Relaxed structures: WInOBr4

Biaxial strain was applied to WInOBr4 in the (100) plane. Positive strain is tensile. Indices refer to the conventional cell of the ordered crystal (C2/m). The atoms and the rest of the lattice relaxed, so that the only stress is the imposed one.

WInOBr4 (C2/m), -1.5% biaxial strain in the (100) plane, relaxed in rev-vdW-DF2 (VASP):
{"group": "P-1", "cell": {"a": 3.751, "b": 6.78, "c": 7.599, "alpha": 106.78, "beta": 90.01, "gamma": 106.06}, "sites": [["Br", "2i", 0.355, 0.7101, 0.1899], ["Br", "2i", 0.359, 0.7179, 0.6671], ["In", "1a", 0, 0, 0], ["O", "1b", 0, 0, 0.5], ["W", "1f", 0.5, 0, 0.5]]}

WInOBr4 (C2/m), -3% biaxial strain in the (100) plane, relaxed in rev-vdW-DF2 (VASP):
{"group": "P-1", "cell": {"a": 3.694, "b": 6.819, "c": 7.483, "alpha": 106.3, "beta": 90.01, "gamma": 105.72}, "sites": [["Br", "2i", 0.3559, 0.7119, 0.1883], ["Br", "2i", 0.3589, 0.7178, 0.6691], ["In", "1a", 0, 0, 0], ["O", "1b", 0, 0, 0.5], ["W", "1f", 0.5, 0, 0.5]]}

WInOBr4 (C2/m), -4.5% biaxial strain in the (100) plane, relaxed in rev-vdW-DF2 (VASP):
{"group": "P-1", "cell": {"a": 3.637, "b": 6.86, "c": 7.367, "alpha": 74.11, "beta": 89.99, "gamma": 74.64}, "sites": [["Br", "2i", 0.3568, 0.2868, 0.1866], ["Br", "2i", 0.3589, 0.2824, 0.6706], ["In", "1a", 0, 0, 0], ["O", "1b", 0, 0, 0.5], ["W", "1f", 0.5, 0, 0.5]]}

WInOBr4 (C2/m), -4.5% biaxial strain in the (100) plane, other dimensions held, relaxed in rev-vdW-DF2 (VASP):
{"group": "P-1", "cell": {"a": 3.637, "b": 6.691, "c": 7.367, "alpha": 73.3, "beta": 89.99, "gamma": 74.23}, "sites": [["Br", "2i", 0.3527, 0.2946, 0.1829], ["Br", "2i", 0.356, 0.288, 0.6694], ["In", "1a", 0, 0, 0], ["O", "1b", 0, 0, 0.5], ["W", "1f", 0.5, 0, 0.5]]}
